Relaxed structures from a DFT study of interstitial Cr at the perfect screw dislocation in Si (Fd-3m)

They can include metastable forms and reference structures, such as a clean host or a free molecule. Learned potentials proposed many of the starting structures, and made any amorphous part.

The defect in the dipole's cell (CrSi576, charge +1, net moment 5 μB), relaxed in r2SCAN:
577
Lattice="20.3435 -18.8596 1.9249 19.8426 18.8596 -1.9245 0 0 15.3992" pbc="T T T"
Si 28.891 9.817 -0.958
Si 13.286 8.965 -0.688
Si 26.656 9.079 -0.734
Si 13.279 6.61 -0.625
Si 15.505 9.772 -0.551
Si 24.412 13.01 -0.574
Si 17.763 5.878 -0.46
Si 24.438 5.939 -0.534
Si 19.98 6.685 -0.45
Si 19.973 9.041 -0.492
Si 22.194 9.847 -0.535
Si 15.505 12.129 -0.518
Si 22.189 12.205 -0.484
Si 17.723 12.933 -0.443
Si 17.789 3.524 -0.321
Si 17.703 15.288 -0.312
Si 19.913 16.105 -0.291
Si 13.568 -0.452 0.048
Si 15.732 0.365 -0.03
Si 39.064 0.386 0.009
Si 19.852 18.456 -0.045
Si 5.596 0.441 0.08
Si 28.793 0.538 0.281
Si 24.62 -3.518 0.369
Si 13.5 -2.811 0.357
Si 26.912 -2.708 0.414
Si 5.486 2.785 0.358
Si 34.529 3.47 0.387
Si 32.31 2.65 0.508
Si 11.316 -3.701 0.642
Si 7.718 3.508 0.607
Si 11.306 -6.02 0.717
Si 7.711 5.883 0.704
Si 29.148 -6.672 0.848
Si 30.018 6.674 0.844
Si 29.144 -9.037 0.922
Si 30.022 9.033 0.919
Si 9.054 -6.684 1.042
Si 9.928 9.014 0.972
Si 9.926 6.65 1.051
Si 31.362 -5.904 1.189
Si 27.766 3.696 1.242
Si 27.764 6.015 1.169
Si 12.162 9.759 1.193
Si 25.546 9.852 1.239
Si 31.352 -3.53 1.287
Si 12.203 2.678 1.349
Si 14.409 5.845 1.347
Si 25.545 12.216 1.301
Si 6.763 -2.664 1.377
Si 16.631 6.646 1.44
Si 23.322 6.712 1.404
Si 16.626 9.002 1.391
Si 23.318 9.069 1.373
Si 18.847 9.807 1.432
Si 14.383 12.912 1.395
Si 4.544 -3.486 1.5
Si 33.585 -2.803 1.535
Si 25.567 2.845 1.524
Si 14.424 3.487 1.492
Si 21.103 5.907 1.482
Si 18.839 12.162 1.476
Si 21.057 12.969 1.465
Si 10.284 -0.549 1.601
Si 18.913 2.738 1.638
Si 21.124 3.55 1.614
Si 21.029 15.322 1.605
Si 33.477 -0.458 1.809
Si 25.509 0.493 1.825
Si 23.331 -0.38 1.913
Si 2.198 0.416 1.906
Si 12.403 0.354 1.882
Si 18.984 0.388 1.903
Si 35.702 0.359 1.909
Si 16.778 -0.431 1.953
Si 6.676 -0.339 2.027
Si 19.159 -16.122 2.179
Si 21.37 -15.307 2.201
Si 21.18 -3.579 2.203
Si 16.824 -2.783 2.184
Si 23.359 -2.762 2.237
Si 21.347 -12.952 2.332
Si 19.073 -6.713 2.337
Si 21.296 -5.925 2.35
Si 14.613 -3.59 2.288
Si 35.657 2.703 2.264
Si 4.362 3.574 2.284
Si 16.881 -12.224 2.371
Si 23.566 -12.15 2.408
Si 16.87 -9.867 2.422
Si 23.564 -9.792 2.441
Si 19.091 -9.067 2.38
Si 14.629 -5.944 2.418
Cr 25.685 -2.037 2.386
Si 14.657 -13.027 2.462
Si 25.791 -6.634 2.515
Si 10.152 -2.773 2.51
Si 12.414 -9.089 2.621
Si 25.785 -8.989 2.579
Si 12.415 -6.741 2.629
Si 28.048 -3.497 2.599
Si 31.164 3.49 2.554
Si 28.023 -5.865 2.711
Si 8.813 2.868 2.654
Si 31.156 5.854 2.694
Si 28.834 0.586 2.797
Si 8.71 0.562 2.93
Si 28.893 9.83 2.899
Si 7.934 -5.866 3.034
Si 11.059 5.849 3.044
Si 32.512 -6.75 3.111
Si 28.917 2.887 3.087
Si 26.662 9.077 3.144
Si 7.945 -3.497 3.154
Si 30.251 -2.758 3.233
Si 11.061 3.482 3.182
Si 13.283 6.635 3.231
Si 26.662 6.72 3.157
Si 13.279 8.997 3.168
Si 24.438 5.939 3.327
Si 15.505 9.78 3.3
Si 22.192 9.84 3.312
Si 15.499 12.136 3.332
Si 24.409 13 3.264
Si 17.756 5.87 3.387
Si 19.976 6.678 3.396
Si 19.971 9.034 3.355
Si 22.187 12.197 3.363
Si 17.718 12.941 3.408
Si 34.715 -3.592 3.45
Si 3.395 -2.718 3.482
Si 15.562 2.699 3.474
Si 17.778 3.514 3.525
Si 24.449 3.584 3.462
Si 17.695 15.297 3.541
Si 36.927 -2.785 3.553
Si 22.242 2.769 3.559
Si 19.906 16.108 3.564
Si 3.242 -0.378 3.821
Si 36.876 -0.432 3.783
Si 26.833 -0.28 3.776
Si 15.603 0.357 3.829
Si 22.291 0.416 3.833
Si 39.083 0.384 3.834
Si 19.832 18.458 3.83
Si 13.378 -0.459 3.929
Si 20.099 -0.401 3.855
Si 5.407 0.436 3.898
Si 32.507 0.36 3.857
Si 22.495 -16.094 4.1
Si 18.032 -15.346 4.138
Si 17.934 -3.572 4.128
Si 20.141 -2.75 4.121
Si 30.388 -0.541 4.142
Si 13.486 -2.803 4.207
Si 5.473 2.795 4.209
Si 18.006 -12.99 4.276
Si 24.688 -12.932 4.335
Si 20.227 -12.183 4.267
Si 20.218 -9.825 4.308
Si 15.75 -6.728 4.332
Si 22.435 -6.663 4.305
Si 17.968 -5.927 4.258
Si 24.636 -3.511 4.284
Si 34.523 3.488 4.25
Si 13.542 -12.24 4.433
Si 15.756 -9.084 4.364
Si 22.442 -9.023 4.351
Si 24.667 -5.869 4.4
Si 32.301 2.683 4.39
Si 26.91 -12.152 4.507
Si 13.538 -9.887 4.5
Si 26.912 -9.797 4.521
Si 11.255 -3.526 4.457
Si 26.925 -2.682 4.478
Si 7.658 3.684 4.494
Si 11.265 -5.9 4.553
Si 7.67 6.003 4.569
Si 29.153 -6.69 4.697
Si 30.021 6.655 4.686
Si 29.141 -9.048 4.767
Si 9.932 9.023 4.824
Si 30.019 9.018 4.763
Si 9.049 -6.666 4.901
Si 9.923 6.665 4.896
Si 31.403 -6.021 5.021
Si 27.805 5.891 5.034
Si 31.417 -3.702 5.096
Si 27.815 3.517 5.134
Si 12.16 9.776 5.07
Si 25.531 9.875 5.088
Si 6.772 -2.696 5.198
Si 12.213 2.648 5.226
Si 14.409 5.832 5.194
Si 16.627 9 5.238
Si 23.312 9.07 5.223
Si 25.53 12.228 5.154
Si 4.551 -3.503 5.337
Si 14.432 3.47 5.345
Si 21.096 5.908 5.33
Si 16.631 6.641 5.289
Si 23.313 6.713 5.256
Si 18.849 9.806 5.28
Si 18.844 12.163 5.321
Si 14.385 12.913 5.254
Si 21.063 12.972 5.312
Si 33.602 -2.81 5.379
Si 25.582 2.798 5.384
Si 21.04 15.329 5.45
Si 8.69 0.532 5.451
Si 18.905 2.738 5.483
Si 21.116 3.552 5.462
Si 33.668 -0.452 5.691
Si 6.571 -0.372 5.732
Si 18.966 0.386 5.73
Si 25.678 0.456 5.688
Si 16.776 -0.434 5.756
Si 23.459 -0.371 5.761
Si 2.196 0.414 5.805
Si 35.833 0.362 5.768
Si 12.3 0.324 5.875
Si 19.166 -16.126 6.024
Si 21.377 -15.316 6.047
Si 16.815 -2.784 6.029
Si 14.607 -3.595 6.135
Si 21.284 -3.535 6.066
Si 23.497 -2.708 6.129
Si 35.678 2.702 6.106
Si 4.358 3.572 6.14
Si 21.353 -12.961 6.18
Si 16.884 -12.213 6.225
Si 19.098 -9.053 6.233
Si 19.089 -6.697 6.192
Si 21.309 -5.89 6.204
Si 14.662 -13.014 6.323
Si 23.572 -12.159 6.258
Si 16.876 -9.856 6.275
Si 23.564 -9.803 6.291
Si 14.628 -5.949 6.26
Si 12.407 -9.089 6.443
Si 25.792 -9.026 6.425
Si 12.405 -6.732 6.431
Si 25.786 -6.665 6.369
Si 8.822 2.754 6.361
Si 31.127 3.484 6.434
Si 28.046 -3.544 6.479
Si 10.162 -2.882 6.503
Si 28.017 -5.903 6.562
Si 31.136 5.853 6.553
Si 30.364 -0.575 6.663
Si 28.891 9.817 6.743
Si 10.266 -0.577 6.78
Si 7.917 -5.861 6.893
Si 30.285 -2.882 6.948
Si 11.043 5.844 6.886
Si 32.507 -6.729 7.008
Si 7.915 -3.496 7.032
Si 11.03 3.477 7.004
Si 26.653 6.73 6.959
Si 13.286 8.965 7.011
Si 26.656 9.078 6.966
Si 28.919 2.761 7.078
Si 13.28 6.609 7.074
Si 15.505 9.772 7.148
Si 24.412 13.01 7.125
Si 17.762 5.877 7.239
Si 24.438 5.934 7.168
Si 19.98 6.684 7.249
Si 19.973 9.041 7.206
Si 22.194 9.847 7.164
Si 15.506 12.129 7.181
Si 22.188 12.205 7.215
Si 34.712 -3.593 7.305
Si 3.414 -2.72 7.324
Si 15.579 2.707 7.332
Si 24.447 3.579 7.3
Si 17.724 12.933 7.256
Si 36.922 -2.783 7.413
Si 22.237 2.77 7.402
Si 17.789 3.523 7.379
Si 17.704 15.288 7.387
Si 19.914 16.105 7.408
Si 32.399 0.325 7.562
Si 22.284 0.417 7.636
Si 13.568 -0.452 7.747
Si 3.372 -0.377 7.679
Si 20.078 -0.403 7.684
Si 26.671 -0.37 7.717
Si 36.875 -0.434 7.682
Si 15.733 0.365 7.67
Si 39.064 0.386 7.709
Si 19.852 18.456 7.655
Si 5.596 0.44 7.779
Si 22.489 -16.093 7.961
Si 18.044 -15.339 7.983
Si 17.937 -3.566 7.972
Si 20.148 -2.752 7.95
Si 28.789 0.537 7.987
Si 18.014 -12.986 8.123
Si 20.232 -12.181 8.112
Si 17.962 -5.922 8.106
Si 24.643 -3.51 8.104
Si 13.499 -2.811 8.059
Si 5.486 2.784 8.057
Si 34.529 3.471 8.088
Si 24.689 -12.932 8.195
Si 20.221 -9.826 8.156
Si 15.751 -9.082 8.214
Si 22.442 -9.023 8.199
Si 15.743 -6.726 8.182
Si 22.435 -6.667 8.151
Si 24.657 -5.868 8.246
Si 32.31 2.65 8.21
Si 13.526 -12.229 8.287
Si 13.523 -9.865 8.348
Si 11.315 -3.701 8.342
Si 26.859 -2.693 8.256
Si 7.718 3.507 8.307
Si 26.905 -12.134 8.406
Si 26.91 -9.784 8.401
Si 11.305 -6.02 8.417
Si 7.711 5.881 8.404
Si 30.016 6.672 8.544
Si 29.148 -9.048 8.624
Si 29.155 -6.687 8.553
Si 30.022 9.031 8.619
Si 9.054 -6.684 8.742
Si 9.931 9.007 8.674
Si 9.927 6.645 8.752
Si 31.366 -5.907 8.89
Si 27.752 3.69 8.944
Si 27.764 6.008 8.869
Si 12.164 9.757 8.893
Si 25.546 9.852 8.939
Si 31.368 -3.532 8.992
Si 12.203 2.679 9.049
Si 14.409 5.846 9.046
Si 25.545 12.216 9
Si 6.762 -2.664 9.077
Si 16.632 6.646 9.139
Si 23.321 6.714 9.103
Si 16.626 9.002 9.09
Si 23.318 9.07 9.072
Si 18.847 9.806 9.132
Si 14.385 12.911 9.095
Si 4.544 -3.486 9.2
Si 33.595 -2.803 9.235
Si 25.567 2.8 9.227
Si 14.424 3.488 9.192
Si 21.103 5.907 9.18
Si 18.839 12.162 9.176
Si 21.056 12.969 9.164
Si 10.285 -0.549 9.301
Si 18.913 2.737 9.337
Si 21.123 3.551 9.313
Si 21.028 15.322 9.305
Si 33.479 -0.458 9.509
Si 25.497 0.441 9.541
Si 23.335 -0.381 9.616
Si 2.199 0.416 9.606
Si 12.404 0.355 9.581
Si 18.984 0.387 9.602
Si 35.703 0.36 9.609
Si 16.778 -0.431 9.653
Si 6.676 -0.339 9.727
Si 19.159 -16.122 9.879
Si 21.37 -15.307 9.901
Si 21.273 -3.542 9.907
Si 16.827 -2.783 9.883
Si 21.347 -12.952 10.032
Si 19.085 -6.703 10.037
Si 21.303 -5.896 10.049
Si 14.615 -3.589 9.987
Si 23.482 -2.723 9.957
Si 35.658 2.703 9.963
Si 4.361 3.573 9.983
Si 16.882 -12.221 10.071
Si 23.566 -12.151 10.107
Si 16.873 -9.863 10.122
Si 23.565 -9.793 10.14
Si 19.095 -9.059 10.08
Si 14.63 -5.944 10.118
Si 14.659 -13.025 10.162
Si 25.791 -6.632 10.216
Si 10.151 -2.772 10.209
Si 12.414 -9.09 10.321
Si 25.785 -8.988 10.279
Si 12.415 -6.741 10.328
Si 28.049 -3.503 10.281
Si 31.157 3.484 10.253
Si 28.028 -5.871 10.406
Si 8.813 2.867 10.355
Si 31.153 5.849 10.393
Si 28.809 0.565 10.506
Si 8.71 0.562 10.63
Si 28.893 9.831 10.598
Si 7.934 -5.866 10.734
Si 11.06 5.848 10.745
Si 32.515 -6.752 10.812
Si 28.91 2.871 10.781
Si 26.663 9.077 10.843
Si 7.944 -3.497 10.853
Si 30.254 -2.771 10.928
Si 11.061 3.482 10.883
Si 13.284 6.634 10.932
Si 26.662 6.72 10.854
Si 13.28 8.996 10.869
Si 24.438 5.94 11.024
Si 15.505 9.78 11
Si 22.191 9.841 11.011
Si 15.5 12.136 11.033
Si 24.409 13 10.964
Si 24.451 3.588 11.146
Si 17.756 5.87 11.087
Si 19.975 6.678 11.095
Si 19.97 9.035 11.054
Si 22.187 12.197 11.063
Si 17.718 12.94 11.109
Si 34.722 -3.593 11.15
Si 3.394 -2.718 11.182
Si 15.563 2.699 11.173
Si 17.778 3.514 11.224
Si 17.695 15.296 11.243
Si 36.931 -2.785 11.253
Si 22.243 2.773 11.258
Si 19.906 16.108 11.265
Si 26.775 -0.334 11.406
Si 3.242 -0.378 11.521
Si 36.877 -0.432 11.483
Si 15.604 0.357 11.528
Si 22.284 0.423 11.523
Si 39.084 0.384 11.534
Si 19.832 18.458 11.529
Si 13.379 -0.459 11.629
Si 20.097 -0.401 11.556
Si 5.407 0.436 11.598
Si 32.503 0.357 11.555
Si 22.495 -16.095 11.799
Si 18.033 -15.346 11.837
Si 17.945 -3.571 11.823
Si 20.154 -2.753 11.798
Si 30.384 -0.547 11.832
Si 24.633 -3.492 11.941
Si 13.485 -2.803 11.904
Si 5.473 2.795 11.909
Si 34.522 3.488 11.949
Si 18.007 -12.989 11.975
Si 24.688 -12.933 12.034
Si 20.227 -12.182 11.966
Si 20.219 -9.825 12.007
Si 22.441 -9.021 12.049
Si 15.752 -6.728 12.03
Si 22.435 -6.662 11.997
Si 17.97 -5.925 11.954
Si 26.849 -2.663 12.039
Si 13.54 -12.242 12.132
Si 15.756 -9.084 12.062
Si 24.657 -5.853 12.094
Si 32.3 2.681 12.087
Si 26.91 -12.153 12.207
Si 13.538 -9.889 12.199
Si 26.911 -9.798 12.22
Si 11.255 -3.526 12.155
Si 7.658 3.684 12.194
Si 11.265 -5.9 12.252
Si 7.67 6.003 12.269
Si 29.155 -6.698 12.39
Si 30.021 6.655 12.384
Si 29.143 -9.054 12.466
Si 9.931 9.024 12.525
Si 30.019 9.018 12.462
Si 9.05 -6.666 12.6
Si 9.922 6.666 12.597
Si 31.404 -6.025 12.721
Si 27.805 5.891 12.731
Si 31.425 -3.705 12.79
Si 27.814 3.517 12.825
Si 12.16 9.775 12.771
Si 25.531 9.875 12.786
Si 6.772 -2.696 12.897
Si 12.213 2.648 12.927
Si 14.409 5.832 12.894
Si 16.628 9 12.939
Si 23.312 9.072 12.922
Si 25.531 12.228 12.853
Si 4.551 -3.503 13.037
Si 14.432 3.47 13.045
Si 21.096 5.911 13.03
Si 16.631 6.641 12.989
Si 23.312 6.715 12.952
Si 18.849 9.806 12.98
Si 18.844 12.163 13.022
Si 14.384 12.913 12.955
Si 21.064 12.972 13.012
Si 33.606 -2.811 13.079
Si 25.58 2.803 13.068
Si 8.69 0.532 13.151
Si 18.905 2.739 13.182
Si 21.115 3.556 13.158
Si 21.04 15.328 13.15
Si 25.681 0.462 13.337
Si 33.667 -0.453 13.389
Si 6.572 -0.372 13.431
Si 23.461 -0.363 13.448
Si 18.966 0.388 13.428
Si 16.776 -0.433 13.457
Si 2.196 0.414 13.505
Si 35.832 0.362 13.467
Si 12.3 0.324 13.575
Si 19.166 -16.126 13.723
Si 21.378 -15.316 13.746
Si 16.814 -2.784 13.719
Si 14.606 -3.595 13.831
Si 21.279 -3.534 13.755
Si 23.489 -2.703 13.799
Si 35.678 2.702 13.804
Si 4.358 3.573 13.839
Si 21.353 -12.96 13.879
Si 16.883 -12.213 13.924
Si 19.098 -9.053 13.932
Si 19.088 -6.697 13.889
Si 21.308 -5.89 13.897
Si 14.661 -13.015 14.022
Si 23.572 -12.158 13.957
Si 16.876 -9.856 13.974
Si 23.564 -9.802 13.988
Si 14.628 -5.949 13.958
Si 28.059 -3.538 14.027
Si 12.407 -9.089 14.142
Si 25.791 -9.02 14.122
Si 12.405 -6.732 14.129
Si 25.783 -6.657 14.056
Si 8.822 2.754 14.061
Si 31.129 3.484 14.13
Si 28.015 -5.895 14.245
Si 10.162 -2.882 14.202
Si 31.136 5.854 14.251
Si 30.366 -0.576 14.351
Si 10.266 -0.577 14.48
Si 7.917 -5.861 14.592
Si 30.278 -2.881 14.632
Si 11.043 5.845 14.586
Si 32.506 -6.729 14.708
Si 7.915 -3.496 14.732
Si 11.029 3.477 14.704
Si 26.654 6.731 14.655
Si 28.919 2.763 14.771
Si 34.71 -3.594 15.007
Si 3.415 -2.72 15.024
Si 15.579 2.707 15.032
Si 24.444 3.584 14.984
Si 36.92 -2.784 15.114
Si 22.235 2.774 15.1
Si 32.399 0.324 15.261
Si 22.289 0.421 15.322
Si 3.372 -0.377 15.378
Si 20.079 -0.398 15.384
Si 26.669 -0.35 15.374
Si 36.875 -0.434 15.382
Si 20.128 -2.75 15.627
Si 22.489 -16.092 15.661
Si 18.044 -15.339 15.682
Si 17.922 -3.569 15.666
Si 18.013 -12.986 15.822
Si 20.232 -12.182 15.811
Si 22.432 -6.669 15.844
Si 17.96 -5.925 15.802
Si 24.689 -12.931 15.894
Si 20.221 -9.827 15.854
Si 15.75 -9.084 15.913
Si 22.443 -9.025 15.897
Si 15.741 -6.727 15.881
Si 24.658 -5.873 15.945
Si 13.526 -12.23 15.986
Si 13.522 -9.866 16.047
Si 26.905 -12.132 16.105
Si 26.909 -9.781 16.097
